Relaxed point defects in KTe2LiMg (P2/m)

Each is one defect in a periodic cell, named by the atoms that it adds and removes. Nearby atoms may have rearranged, and its site needn't be the most stable one. Unless it was free, the lattice is the bulk crystal's, which may come from another functional.

K in place of one Te atom (K11Li10Mg10Te19, charge +2, atomic moments summing to 0.3 μB), loosely relaxed in r2SCAN:
50
Lattice="8.1802 0 -8.323 -8.1459 9.312 0.0051 8.1117 4.656 8.3127" pbc="T T T"
Te 6.864 2.351 -6.013
Te 2.722 4.612 -6.036
K 2.543 7.983 -5.352
Mg 9.607 2.399 -5.252
Li 5.461 4.637 -5.176
Li -2.659 9.37 -5.194
Mg 0.291 5.02 -4.541
Mg 6.845 2.386 -3.207
Li 10.866 4.748 -3.218
Mg 6.811 7.02 -3.203
Mg -1.344 7.258 -3.17
Li 2.951 4.705 -3.144
Te 1.353 2.481 -2.479
Te 5.399 9.376 -2.47
Te 9.526 2.383 -2.402
Te 9.505 7.089 -2.441
Li 2.642 9.342 -2.435
Te 5.53 4.709 -2.311
Te 1.308 6.891 -2.323
Te -2.754 9.45 -2.299
K -4.012 6.858 -0.237
K 8.179 9.42 -0.155
K -0.013 0.118 -0.079
K 8.25 4.76 -0.08
K 12.246 7.046 -0.085
K 4.051 2.47 -0.005
K -0.008 4.677 0.015
K 4.143 6.996 -0.012
K -0.093 9.394 -0.021
K 4.181 11.693 -0.034
Te 10.964 4.604 2.207
Te 2.647 9.362 2.156
Te 2.713 4.776 2.264
Te -1.449 7.025 2.278
Te 6.937 7.218 2.322
Te 6.954 11.682 2.344
Te -1.328 11.841 2.279
Mg 9.655 6.841 3.036
Li 5.277 9.492 3.011
Li 5.379 4.801 3.117
Mg 1.31 7.056 3.071
Mg 1.365 11.687 3.075
Li -2.172 9.463 3.172
Li 2.72 9.375 5.03
Li 10.861 4.702 5.079
Mg 6.76 6.977 5.117
Mg -1.385 11.781 5.104
Te 5.53 9.403 5.819
Te 1.319 11.729 5.901
Te 5.384 4.738 5.972

K in place of one Te atom (K11Li10Mg10Te19, charge -2, atomic moments summing to 0.3 μB), loosely relaxed in r2SCAN:
50
Lattice="8.1802 0 -8.323 -8.1459 9.312 0.0051 8.1117 4.656 8.3127" pbc="T T T"
K 0.044 9.311 -8.207
Te 2.705 4.45 -5.997
Te 6.777 2.28 -5.934
Mg 9.947 1.847 -5.538
Mg 1.871 7.464 -5.482
Li 5.369 4.574 -5.185
Li -2.744 9.287 -5.144
Li 2.621 4.73 -3.263
Mg 6.861 2.311 -3.185
Li 10.73 4.626 -3.197
Mg -1.261 6.972 -3.18
Li 2.752 9.287 -3.17
Mg 6.746 7.02 -3.099
Te 1.291 2.293 -2.385
Te 5.436 4.691 -2.362
Te 9.489 2.3 -2.316
Te 1.338 6.968 -2.256
Te 9.438 7.045 -2.318
Te -2.733 9.291 -2.221
Te 5.478 9.349 -2.092
K 3.8 2.922 -0.092
K -4.234 6.433 -0.081
K 8.123 4.613 -0.029
K 3.979 7.057 0.029
K 0.047 9.302 -0.027
K -0.015 4.584 0.094
K 12.214 6.876 0.058
K 8.172 9.414 0.148
K 4.034 11.675 0.053
K -4 9.339 1.048
Te 10.787 4.573 2.329
Te 6.737 6.919 2.296
Te 2.649 9.389 2.323
Te 2.608 4.883 2.368
Te -1.482 7.081 2.38
Te -1.494 11.611 2.385
Te 6.749 11.662 2.383
Mg 9.45 6.89 3.122
Li 5.41 9.343 3.097
Li 5.244 4.677 3.168
Mg 1.263 7.107 3.154
Mg 1.241 11.634 3.151
Li -2.563 9.33 3.578
Mg 6.741 6.923 5.107
Li 2.685 9.317 5.129
Li 10.831 4.631 5.205
Mg -1.456 11.682 5.239
Te 5.432 9.244 5.939
Te 1.244 11.635 5.948
Te 5.338 4.668 6.029

Li in place of one Te atom (K10Li11Mg10Te19, charge +3), relaxed in r2SCAN:
50
Lattice="8.1802 0 -8.323 -8.1459 9.312 0.0051 8.1117 4.656 8.3127" pbc="T T T"
Te 6.837 2.315 -6.05
Te 2.809 4.666 -5.994
Li 5.526 4.578 -5.255
Li -2.756 9.337 -5.17
Mg 9.189 3.133 -5.04
Mg 0.364 5.298 -4.881
Li 3.85 6.778 -4.13
Mg 6.706 2.342 -3.191
Li 10.982 4.826 -3.159
Mg 6.896 7.04 -3.215
Mg -1.412 7.208 -3.233
Li 2.793 4.466 -3.063
Li 2.491 9.415 -2.97
Te 1.365 6.911 -2.604
Te 5.287 9.325 -2.627
Te 9.431 2.469 -2.416
Te 5.441 4.785 -2.394
Te 9.529 7.091 -2.438
Te 1.369 2.301 -2.336
Te -2.783 9.406 -2.271
K 8.124 9.422 -0.198
K 4.1 2.526 -0.054
K 0.028 4.741 -0.118
K -4.126 6.897 -0.141
K 4.112 7.132 -0.058
K 12.225 7.055 -0.086
K -0.044 9.36 -0.082
K 4.071 11.686 -0.106
K 8.199 4.83 -0.047
Te 10.917 4.645 2.203
Te 2.772 4.844 2.213
Te 2.627 9.401 2.161
Te -1.362 11.833 2.223
Te -1.42 6.962 2.267
Te 6.72 11.699 2.256
Te 7.004 7.316 2.383
Li 5.476 4.851 3.137
Mg 1.343 7.121 3.071
Li -2.107 9.422 3.085
Li 5.231 9.485 3.076
Mg 1.331 11.713 3.06
Mg 9.684 6.881 3.153
Li 2.722 9.409 5.05
Mg -1.428 11.772 5.048
Li 10.825 4.623 5.096
Mg 6.789 7.052 5.182
Te 5.466 9.428 5.903
Te 1.253 11.681 5.876
Te 5.422 4.75 5.974
K -0.073 13.942 8.277

Li in place of one Te atom (K10Li11Mg10Te19, charge -3, atomic moments summing to 0.6 μB), relaxed in r2SCAN:
50
Lattice="8.1802 0 -8.323 -8.1459 9.312 0.0051 8.1117 4.656 8.3127" pbc="T T T"
K 0.095 9.316 -8.187
Te 6.734 2.372 -5.979
Te 2.7 4.536 -6.023
Mg 9.772 1.992 -5.418
Mg 1.64 7.309 -5.354
Li 5.368 4.649 -5.185
Li -2.676 9.311 -5.202
Li 2.69 9.304 -3.359
Mg 6.852 2.342 -3.217
Li 10.814 4.608 -3.194
Li 2.664 4.712 -3.218
Mg -1.279 6.981 -3.21
Mg 6.769 7.006 -3.159
Te 1.327 2.313 -2.395
Te -2.668 9.311 -2.359
Te 9.467 2.337 -2.285
Te 5.427 4.675 -2.311
Te 9.472 7.013 -2.323
Te 5.454 9.329 -2.261
Te 1.315 6.963 -2.25
K 4.051 2.385 0.014
K 8.139 4.646 -0.007
K -4.051 6.914 0.038
K 4.008 7.014 -0.016
K 12.217 6.973 0.024
K -0.063 9.304 0.004
K 4.03 11.625 -0.008
K 0.079 4.57 0.081
K 8.171 9.4 0.063
Li -5.182 9.299 1.899
Te 10.858 4.617 2.298
Te 2.733 4.794 2.34
Te 6.774 6.965 2.318
Te 2.677 9.35 2.312
Te 6.697 11.593 2.334
Te -1.314 6.971 2.378
Te -1.329 11.664 2.368
Li 5.368 4.652 3.147
Mg 9.5 6.937 3.118
Li -2.756 9.299 3.146
Li 5.374 9.319 3.129
Mg 1.365 7.012 3.154
Mg 1.342 11.66 3.155
Mg 6.763 6.972 5.135
Li 10.877 4.65 5.214
Li 2.692 9.326 5.162
Mg -1.396 11.632 5.165
Te 5.407 4.657 6.026
Te 5.42 9.292 5.999
Te 1.298 11.639 5.952

Li in place of one Te atom (K10Li11Mg10Te19, charge -2, atomic moments summing to 0.9 μB), relaxed in r2SCAN:
50
Lattice="8.1802 0 -8.323 -8.1459 9.312 0.0051 8.1117 4.656 8.3127" pbc="T T T"
K 0.065 9.323 -8.267
Te 6.762 2.359 -5.975
Te 2.691 4.681 -6.012
Mg 9.603 1.858 -5.275
Mg 1.445 7.452 -5.284
Li 5.378 4.668 -5.186
Li -2.699 9.322 -5.196
Li 2.746 9.308 -3.256
Mg 6.823 2.346 -3.194
Li 10.831 4.574 -3.183
Li 2.672 4.744 -3.212
Mg -1.319 6.983 -3.194
Mg 6.811 6.995 -3.157
Te 1.335 2.34 -2.398
Te 9.461 2.314 -2.293
Te 5.43 4.68 -2.315
Te 1.312 6.994 -2.294
Te 9.509 6.986 -2.328
Te -2.693 9.318 -2.348
Te 5.476 9.314 -2.267
K 4.068 2.371 -0.028
K 0.05 4.593 0.046
K 8.142 4.653 -0.013
K -4.047 6.933 -0.001
K 4.012 6.968 -0.006
K 12.217 7.005 0.029
K -0.056 9.297 0
K 8.17 9.39 0.041
K 4.036 11.628 -0.012
Li -5.119 9.309 1.943
Te 2.697 4.623 2.34
Te 10.845 4.66 2.285
Te 6.781 6.971 2.313
Te 2.687 9.305 2.301
Te 6.704 11.623 2.334
Te -1.314 11.659 2.348
Te -1.296 6.957 2.367
Li 5.367 4.639 3.134
Mg 9.509 7.016 3.112
Li 5.386 9.307 3.125
Mg 1.361 11.652 3.14
Mg 1.39 6.929 3.155
Li -2.627 9.306 3.158
Mg 6.765 6.968 5.129
Li 10.856 4.667 5.192
Li 2.694 9.306 5.152
Mg -1.38 11.637 5.155
Te 1.32 11.635 5.94
Te 5.404 4.653 6.013
Te 5.418 9.293 5.995

Mg in place of one Te atom (K10Li10Mg11Te19, charge +4), relaxed in r2SCAN:
50
Lattice="8.1802 0 -8.323 -8.1459 9.312 0.0051 8.1117 4.656 8.3127" pbc="T T T"
Te 6.693 2.346 -6.049
Te 2.819 4.72 -6.046
Te 2.776 9.505 -5.941
Mg 9.25 2.367 -5.274
Li 5.457 4.68 -5.186
Mg 1.4 6.94 -5.157
Li -2.649 9.293 -5.199
Li 5.12 8.591 -5.104
Mg 3.872 11.619 -3.947
Mg 6.709 2.328 -3.241
Li 2.797 4.638 -3.191
Mg 6.896 6.899 -3.22
Mg -1.314 6.97 -3.221
Li 10.714 4.816 -3.093
Li 2.478 9.172 -3.082
Te 5.435 9.455 -2.537
Te 1.334 2.323 -2.404
Te 9.573 2.354 -2.416
Te 1.361 6.892 -2.352
Te 9.513 7.082 -2.35
Te 5.512 4.666 -2.294
Te -2.629 9.308 -2.314
K 3.972 2.321 -0.199
K -0.014 4.607 -0.075
K 8.262 4.722 -0.079
K 4.11 6.971 -0.097
K 12.24 7.061 -0.081
K 0.082 9.214 -0.076
K 0.04 0.072 -0.008
K -3.914 6.942 -0.029
K 8.259 9.346 0.026
K 4.144 11.661 0.024
Te 10.919 4.712 2.213
Te 6.897 6.996 2.197
Te 2.785 9.262 2.205
Te -1.214 6.935 2.297
Te 6.867 11.684 2.266
Te 2.756 4.51 2.355
Li 5.517 9.325 3.04
Li 5.27 5.119 3.057
Mg 9.58 7.05 3.106
Mg 1.431 7.006 3.171
Mg 2.22 11.653 3.331
Mg 6.847 7.07 4.999
Li 10.956 4.826 5.14
Li 2.825 9.222 5.15
Mg -1.054 11.585 5.511
Te 5.431 4.451 5.695
Te 5.45 9.283 5.906
Te 1.557 11.659 5.971

Mg in place of one Te atom (K10Li10Mg11Te19, charge -2), relaxed in r2SCAN:
50
Lattice="8.1802 0 -8.323 -8.1459 9.312 0.0051 8.1117 4.656 8.3127" pbc="T T T"
Te 6.853 2.365 -5.955
Te 2.732 4.653 -6.02
Te 2.668 9.277 -6.014
Mg 9.558 2.338 -5.191
Li 5.473 4.735 -5.192
Mg 1.357 6.963 -5.18
Li -2.637 9.334 -5.159
Li 2.74 4.645 -3.178
Mg -1.35 6.958 -3.162
Mg 6.827 2.342 -3.08
Li 10.889 4.708 -3.145
Mg 6.762 7.068 -3.15
Li 2.752 9.289 -3.141
Te 9.551 2.34 -2.414
Te 5.441 4.692 -2.39
Te 1.359 6.953 -2.355
Te 9.479 7.033 -2.351
Te 1.334 2.323 -2.339
Te -2.65 9.284 -2.326
Te 5.402 9.284 -2.177
K 3.949 2.331 -0.103
K 8.286 4.643 -0.07
K -0.028 4.702 0.032
K -4.04 7.043 0.018
K 12.229 7.015 0.017
K 0.171 9.343 -0.048
K 8.142 9.317 -0.01
K 4.009 11.63 0.049
K 8.123 13.915 -0.014
K 4.156 6.869 0.054
Mg -1.421 11.662 1.909
Te 2.611 4.709 2.301
Te 10.998 4.719 2.333
Te 2.878 9.212 2.339
Te 6.784 11.577 2.344
Te 6.841 6.791 2.385
Te -1.368 7.183 2.353
Mg 1.204 11.6 2.984
Mg 9.541 6.926 3.159
Mg 1.335 7.059 3.159
Li 5.492 9.176 3.158
Li 5.208 4.448 3.286
Li -2.918 9.532 3.325
Mg -1.305 11.605 4.865
Li 10.868 4.562 5.15
Mg 6.744 6.897 5.192
Li 2.721 9.4 5.166
Te 5.449 9.288 6.031
Te 5.378 4.663 6.116
Te 1.392 11.641 6.101

Mg in place of one Te atom (K10Li10Mg11Te19, charge -4), relaxed in r2SCAN:
50
Lattice="8.1802 0 -8.323 -8.1459 9.312 0.0051 8.1117 4.656 8.3127" pbc="T T T"
K 0.086 9.314 -8.203
Te 6.689 2.419 -5.972
Te 2.679 4.576 -6.01
Mg 9.681 1.886 -5.357
Mg 1.481 7.42 -5.392
Li 5.336 4.705 -5.175
Li -2.668 9.328 -5.205
Li 2.719 9.315 -3.375
Mg 6.851 2.353 -3.21
Li 10.826 4.559 -3.197
Li 2.651 4.759 -3.229
Mg -1.29 6.982 -3.218
Mg 6.789 7.031 -3.157
Te 1.322 2.318 -2.415
Te -2.669 9.314 -2.387
Te 5.43 4.703 -2.318
Te 9.501 7 -2.317
Te 9.442 2.348 -2.216
Te 1.288 6.967 -2.23
Te 5.502 9.333 -2.199
K 4.083 2.438 -0.037
K 8.134 4.678 0.006
K -4.026 6.842 -0.002
K 3.99 7.006 -0.017
K 12.207 6.987 0.034
K -0.116 9.298 0.023
K 4 11.618 -0.012
K 0.091 4.547 0.09
K 8.189 9.437 0.08
Mg -5.03 9.295 1.887
Te 10.871 4.64 2.295
Te 2.741 4.727 2.343
Te 6.763 6.953 2.309
Te 2.66 9.322 2.302
Te 6.592 11.559 2.331
Te -1.264 6.951 2.388
Te -1.283 11.69 2.354
Mg 9.505 6.958 3.107
Li 5.332 9.274 3.127
Mg 1.368 11.668 3.14
Li 5.365 4.622 3.151
Mg 1.395 6.957 3.153
Li -2.601 9.322 3.166
Mg 6.764 6.956 5.123
Li 2.678 9.312 5.141
Mg -1.387 11.622 5.152
Li 10.875 4.649 5.251
Te 1.313 11.63 5.933
Te 5.413 4.655 6.034
Te 5.416 9.269 5.984

Mg in place of one Te atom (K10Li10Mg11Te19, charge -3, atomic moments summing to 0.2 μB), relaxed in r2SCAN:
50
Lattice="8.1802 0 -8.323 -8.1459 9.312 0.0051 8.1117 4.656 8.3127" pbc="T T T"
K 0.098 9.318 -8.189
Te 6.683 2.406 -5.993
Te 2.66 4.588 -6.013
Mg 9.6 1.958 -5.349
Mg 1.482 7.335 -5.294
Li 5.333 4.687 -5.185
Li -2.675 9.321 -5.213
Li 2.642 9.306 -3.345
Mg 6.832 2.353 -3.221
Li 10.824 4.586 -3.183
Li 2.648 4.734 -3.215
Mg -1.298 6.986 -3.218
Mg 6.8 7.01 -3.168
Te 1.334 2.313 -2.397
Te -2.673 9.316 -2.388
Te 9.442 2.352 -2.257
Te 5.427 4.699 -2.324
Te 9.494 7.009 -2.315
Te 5.466 9.328 -2.284
Te 1.289 6.957 -2.224
K 4.091 2.444 -0.039
K 8.139 4.668 -0.001
K -4.001 6.855 -0.006
K 4.002 7.001 -0.011
K 12.193 6.992 0.025
K -0.111 9.305 0.021
K 4.021 11.617 -0.019
K 0.087 4.551 0.076
K 8.154 9.392 0.05
Mg -5.077 9.305 1.937
Te 10.871 4.633 2.289
Te 2.74 4.724 2.349
Te 6.772 6.961 2.314
Te 2.673 9.335 2.308
Te 6.663 11.581 2.316
Te -1.259 6.929 2.376
Te -1.278 11.694 2.369
Mg 9.504 6.951 3.113
Li -2.562 9.297 3.099
Li 5.365 9.299 3.121
Li 5.372 4.643 3.154
Mg 1.404 6.966 3.161
Mg 1.376 11.669 3.166
Mg 6.77 6.96 5.13
Li 10.878 4.654 5.222
Li 2.695 9.315 5.157
Mg -1.372 11.638 5.166
Te 5.414 4.654 6.036
Te 5.426 9.279 5.98
Te 1.322 11.634 5.969

Mg in place of one Li atom (K20Li19Mg21Te40, charge +1), relaxed in r2SCAN:
100
Lattice="-8.1117 9.312 -8.3127 -8.1802 9.312 8.323 16.2918 4.656 -0.0103" pbc="T T T"
Te -5.416 9.315 -5.962
Te 2.742 9.314 -6.015
Te -9.47 11.646 -5.975
Te -1.31 11.645 -5.97
Te 6.826 11.64 -5.985
Te 2.738 13.965 -6.012
Li -2.626 9.315 -5.21
Li 5.444 9.297 -5.173
Mg 1.395 11.637 -5.161
Mg 9.496 11.561 -5.217
Mg -6.798 11.72 -5.207
Li -2.689 13.98 -5.169
Li 5.43 13.968 -5.178
Mg 1.385 16.29 -5.152
Mg -1.341 6.931 -3.167
Mg 6.801 6.981 -3.158
Li 10.914 9.283 -3.171
Mg -9.538 11.625 -3.17
Mg -1.339 11.698 -3.169
Mg 6.758 11.654 -3.18
Li -5.373 13.994 -3.16
Mg -5.407 9.312 -3.136
Li 2.747 9.317 -3.146
Li 2.728 13.963 -3.144
Mg -1.345 16.306 -3.145
Li 2.739 18.618 -3.131
Te 9.495 7.006 -2.35
Te 9.518 11.649 -2.354
Te -2.705 4.648 -2.289
Te 1.331 7.004 -2.339
Te -2.721 9.314 -2.296
Te 5.469 9.328 -2.298
Te -6.777 11.631 -2.345
Te 1.332 11.626 -2.341
Te -10.819 13.952 -2.286
Te -2.702 13.976 -2.29
Te 5.451 13.967 -2.295
Te -6.791 16.271 -2.338
Te 1.348 16.287 -2.342
Te -2.7 18.624 -2.293
K 4.095 2.359 -0.025
K -0.001 4.678 -0.009
K 8.151 4.665 -0.006
K 4.086 7.001 -0.003
K 12.2 6.978 -0.011
K 0.023 9.321 0.039
K 8.136 9.289 0.042
K 4.069 11.635 0.016
K -8.147 13.984 0.044
K 0.008 13.97 0.012
K -12.199 16.264 -0.014
K -4.064 16.304 0.01
K 4.069 16.283 0.004
K -8.126 18.624 -0.005
K -0.006 18.597 -0.018
K -4.086 20.948 -0.011
K -4.037 6.943 0.077
K -4.029 11.685 0.073
K 8.107 13.964 0.062
Te 2.713 4.673 2.291
Te -5.445 9.315 2.302
Te 2.711 9.313 2.311
Te 10.846 9.309 2.313
Te -5.448 13.979 2.326
Te 2.71 13.967 2.307
Te 2.711 18.608 2.291
Te -1.339 6.991 2.362
Te 6.802 6.983 2.357
Te -9.489 11.648 2.37
Te -1.338 11.642 2.365
Te 6.804 11.637 2.362
Te -9.495 16.296 2.355
Te -1.346 16.293 2.351
Li -2.742 4.673 3.158
Mg 1.354 7.002 3.163
Li -2.735 9.318 3.164
Li 5.414 9.311 3.157
Mg -6.791 11.642 3.178
Mg 1.359 11.642 3.167
Mg 9.499 11.641 3.165
Li -10.875 13.96 3.157
Li -2.734 13.968 3.163
Li 5.413 13.967 3.157
Mg -6.787 16.308 3.168
Mg 1.343 16.275 3.157
Mg -1.375 6.99 5.176
Li -5.443 9.311 5.182
Li 2.705 9.311 5.181
Mg -9.527 11.631 5.183
Mg -1.382 11.643 5.179
Mg 6.761 11.637 5.175
Li -5.448 13.973 5.194
Li 2.703 13.971 5.178
Te -2.736 9.307 6.032
Te -6.834 11.639 5.992
Te 1.312 11.64 5.976
Te 9.46 11.638 5.978
Te -2.735 13.977 6.025
Te 5.41 13.968 6.02
K 8.083 13.966 8.288

One interstitial Li atom (K20Li21Mg20Te40, charge +1), relaxed in r2SCAN:
101
Lattice="-8.1117 9.312 -8.3127 -8.1802 9.312 8.323 16.2918 4.656 -0.0103" pbc="T T T"
K -8.117 9.326 -8.294
Te -5.415 9.308 -6.022
Te 2.743 9.305 -6.02
Te -9.466 11.647 -5.962
Te 6.838 11.639 -5.974
Te -1.309 11.651 -5.971
Te 2.779 13.907 -6.043
Li -2.706 9.305 -5.177
Li 5.447 9.309 -5.171
Mg -6.76 11.635 -5.165
Mg 1.379 11.603 -5.162
Mg 9.535 11.638 -5.167
Li -2.715 13.948 -5.165
Li 5.475 13.963 -5.17
Mg 1.449 16.153 -5.204
Mg -1.347 6.983 -3.154
Mg 6.795 6.984 -3.16
Li -5.411 9.306 -3.152
Li 10.883 9.313 -3.156
Mg -1.344 11.6 -3.161
Mg 6.793 11.637 -3.16
Li 2.75 13.947 -3.153
Li 2.737 9.307 -3.145
Mg -9.485 11.628 -3.149
Li -5.439 13.959 -3.15
Mg -1.407 16.156 -3.114
Li 2.862 18.627 -3.127
Te 9.492 6.983 -2.355
Te -6.796 11.629 -2.353
Te 9.489 11.64 -2.353
Te 1.315 16.355 -2.397
Te -2.616 18.62 -2.358
Te -2.705 4.661 -2.294
Te 1.344 6.986 -2.347
Te -2.709 9.303 -2.304
Te 5.443 9.312 -2.302
Te 1.345 11.649 -2.349
Te -2.736 13.908 -2.28
Te -10.813 13.968 -2.279
Te 5.439 13.967 -2.299
Te -6.787 16.301 -2.347
K 8.153 9.311 -0.059
K 4.075 2.328 -0.001
K 8.156 4.639 -0.021
K 0.005 4.662 0.001
K -4.068 6.991 -0.007
K 4.056 6.984 -0.012
K 12.215 7.01 0
K -8.141 9.324 -0.01
K -0.017 9.311 -0.002
K -4.07 11.64 0.004
K 4.06 11.63 -0.008
K -8.125 13.969 0.01
K 0.002 13.955 0.018
K -12.194 16.294 0.023
K -4.076 16.288 0.012
K 4.093 16.303 0.008
K -8.146 18.617 0.008
K -4.066 20.923 -0.003
K -0.001 18.622 0.053
Te 2.705 4.656 2.299
Te 2.67 9.31 2.286
Te -5.405 9.372 2.287
Te -5.432 13.976 2.312
Te 2.712 13.967 2.295
Te -1.337 16.295 2.349
Te 2.708 18.624 2.298
Te -1.357 6.978 2.354
Te 6.838 7.04 2.391
Te 10.763 9.313 2.356
Te -9.486 11.628 2.357
Te 6.838 11.578 2.396
Te -1.345 11.651 2.359
Te -9.485 16.294 2.357
Li 5.286 9.305 3.125
Mg 9.559 11.781 3.113
Li -2.73 4.655 3.16
Mg 1.339 6.969 3.151
Li -2.702 9.321 3.157
Mg -6.797 11.679 3.17
Mg 1.343 11.651 3.155
Li -10.878 13.971 3.155
Li -2.731 13.973 3.159
Li 5.401 13.986 3.152
Mg -6.793 16.295 3.165
Mg 1.359 16.298 3.154
Li 8.133 9.312 4.144
Mg -1.372 6.997 5.168
Li -5.427 9.33 5.174
Li 2.697 9.311 5.16
Mg -1.382 11.644 5.171
Mg -9.521 11.674 5.171
Mg 6.702 11.778 5.204
Li -5.436 13.975 5.186
Li 2.675 13.971 5.166
Te 9.426 11.581 5.92
Te -2.735 9.311 6.022
Te -6.832 11.627 5.982
Te 1.323 11.632 5.968
Te -2.727 13.971 6.029
Te 5.371 14.026 6.04

One Li vacancy (K20Li19Mg20Te40, charge -1), relaxed in r2SCAN:
99
Lattice="-8.1117 9.312 -8.3127 -8.1802 9.312 8.323 16.2918 4.656 -0.0103" pbc="T T T"
Te -5.415 9.309 -6.154
Te 2.716 9.306 -6.023
Te -9.443 11.624 -5.951
Te -1.327 11.632 -5.964
Te 6.843 11.65 -5.955
Te 2.721 13.968 -6.026
Li 5.436 9.329 -5.177
Mg 1.363 11.639 -5.167
Li -2.726 13.95 -5.166
Li 5.448 13.967 -5.168
Mg 1.373 16.295 -5.175
Li -2.821 9.309 -5.105
Mg -6.709 11.519 -5.078
Mg 9.579 11.758 -5.084
Mg 6.782 6.985 -3.165
Li 2.711 9.299 -3.154
Li 2.736 13.972 -3.156
Mg -1.367 16.284 -3.159
Li 2.718 18.625 -3.173
Mg -1.358 7.018 -3.137
Li 10.827 9.329 -3.133
Mg -1.353 11.595 -3.139
Mg 6.798 11.615 -3.139
Mg -9.486 11.661 -3.135
Li -5.459 13.946 -3.128
Te 1.356 6.953 -2.358
Te 9.477 6.951 -2.355
Te 1.363 11.653 -2.356
Te 1.331 16.299 -2.357
Te -2.713 4.656 -2.305
Te -2.67 9.309 -2.282
Te 5.401 9.283 -2.31
Te 9.434 11.596 -2.32
Te -6.852 11.681 -2.313
Te -10.892 13.987 -2.315
Te -2.712 13.959 -2.306
Te 5.428 13.97 -2.307
Te -6.818 16.318 -2.35
Te -2.71 18.622 -2.309
K -4.128 7.032 -0.08
K -8.113 9.315 -0.063
K -4.132 11.585 -0.078
K 4.054 2.326 -0.015
K -0.008 4.626 0.011
K 8.128 4.638 -0.006
K 4.051 6.954 0.003
K 12.231 6.982 -0.004
K 0.002 9.301 -0.021
K 8.124 9.3 -0.027
K 4.068 11.642 -0.016
K -8.178 13.979 -0.013
K -0.017 13.966 -0.011
K -12.237 16.294 -0.002
K -4.092 16.288 -0.007
K 4.06 16.314 -0.006
K -8.179 18.622 0.012
K -0.001 18.655 0.018
K -4.062 20.952 0.016
Te 2.682 4.628 2.312
Te -1.357 6.978 2.334
Te 6.786 6.977 2.339
Te -5.457 9.309 2.306
Te 2.688 9.304 2.295
Te 10.835 9.308 2.276
Te -9.51 11.636 2.336
Te -1.359 11.64 2.332
Te 6.786 11.641 2.325
Te -5.457 13.958 2.284
Te 2.681 13.968 2.293
Te -1.355 16.302 2.343
Te 2.68 18.647 2.318
Te -9.504 16.302 2.361
Li -2.735 4.635 3.13
Mg 1.342 6.955 3.148
Li -2.744 9.306 3.127
Li 5.401 9.31 3.132
Mg -6.816 11.637 3.137
Mg 1.335 11.633 3.143
Mg 9.483 11.636 3.126
Li -2.748 13.969 3.127
Li 5.395 13.968 3.124
Li -10.905 13.978 3.155
Mg -6.817 16.282 3.154
Mg 1.347 16.318 3.154
Mg -1.4 6.978 5.146
Mg -1.391 11.633 5.145
Mg 6.75 11.64 5.138
Li -5.451 13.956 5.15
Li -5.458 9.309 5.165
Li 2.69 9.308 5.159
Mg -9.549 11.649 5.151
Li 2.685 13.959 5.158
Te -6.849 11.636 5.949
Te 9.441 11.633 5.939
Te -2.745 9.312 5.995
Te 1.306 11.63 5.962
Te -2.743 13.956 5.998
Te 5.394 13.964 5.994
K 8.101 13.966 8.306

Li in place of one Mg atom (K20Li21Mg19Te40, charge -1), relaxed in r2SCAN:
100
Lattice="-8.1117 9.312 -8.3127 -8.1802 9.312 8.323 16.2918 4.656 -0.0103" pbc="T T T"
Te -5.402 9.313 -6.015
Te 2.729 9.314 -6.016
Te -9.441 11.642 -5.971
Te -1.31 11.639 -6.031
Te 6.834 11.644 -5.98
Te 2.731 13.963 -6.012
Li 5.432 9.309 -5.181
Mg -6.734 11.646 -5.156
Mg 9.534 11.652 -5.168
Li 5.437 13.976 -5.174
Mg 1.385 16.282 -5.165
Li -2.651 9.379 -5.115
Mg 1.302 11.637 -5.105
Li -2.646 13.902 -5.113
Mg 6.805 6.98 -3.174
Li 10.889 9.307 -3.156
Mg -9.47 11.645 -3.154
Li -1.341 11.641 -3.156
Mg 6.795 11.637 -3.163
Li 2.741 18.616 -3.156
Mg -1.382 7.009 -3.137
Li -5.361 9.296 -3.13
Li 2.729 9.338 -3.137
Li 2.736 13.939 -3.134
Li -5.357 13.997 -3.134
Mg -1.382 16.272 -3.136
Te 1.342 6.97 -2.358
Te 9.497 6.972 -2.363
Te 9.485 11.626 -2.356
Te -6.809 16.313 -2.352
Te 1.344 16.306 -2.358
Te -2.694 4.627 -2.302
Te -2.713 9.277 -2.285
Te 5.463 9.3 -2.312
Te -6.784 11.648 -2.345
Te 1.396 11.641 -2.334
Te -10.837 13.971 -2.301
Te -2.71 14.007 -2.282
Te 5.472 13.98 -2.307
Te -2.696 18.653 -2.306
K -0.012 9.356 -0.073
K -4.012 11.646 -0.062
K -0.011 13.923 -0.072
K 4.123 2.332 0.015
K 8.134 4.627 0.018
K 0.015 4.659 -0.009
K -4.057 6.992 -0.025
K 4.08 6.978 -0.007
K 12.221 6.97 0.003
K -8.127 9.316 -0.006
K 8.15 9.295 -0.004
K 4.051 11.639 -0.046
K -8.135 13.983 0.002
K -12.197 16.31 0.012
K -4.072 16.295 -0.019
K 4.069 16.295 -0.017
K -16.277 18.625 0.01
K -0.001 18.618 -0.01
K -8.157 18.653 0.025
K -4.095 20.948 0.02
Te 2.715 4.661 2.296
Te -1.337 6.986 2.332
Te -5.441 9.315 2.293
Te 2.704 9.312 2.285
Te 10.852 9.314 2.289
Te -9.487 11.638 2.344
Te -1.343 11.643 2.348
Te 6.808 11.646 2.33
Te -5.446 13.962 2.295
Te 2.704 13.969 2.286
Te -1.334 16.296 2.335
Te 2.704 18.629 2.295
Te 6.808 6.989 2.351
Te -9.489 16.292 2.359
Li -2.725 4.656 3.139
Mg 1.358 6.98 3.145
Li -2.728 9.312 3.13
Li 5.417 9.308 3.139
Mg -6.789 11.642 3.147
Mg 1.352 11.638 3.136
Mg 9.505 11.64 3.137
Li -2.736 13.971 3.131
Li 5.412 13.968 3.135
Mg 1.354 16.294 3.142
Li -10.872 13.973 3.156
Mg -6.797 16.306 3.157
Mg -1.379 6.99 5.146
Mg 6.769 11.642 5.148
Li -5.439 9.311 5.158
Li 2.708 9.316 5.155
Mg -9.524 11.634 5.162
Mg -1.379 11.641 5.156
Li -5.447 13.972 5.161
Li 2.708 13.965 5.154
Te -2.737 9.311 5.999
Te -6.826 11.631 5.965
Te 1.318 11.642 5.951
Te 9.468 11.64 5.956
Te -2.733 13.969 5.998
Te 5.419 13.963 6.01
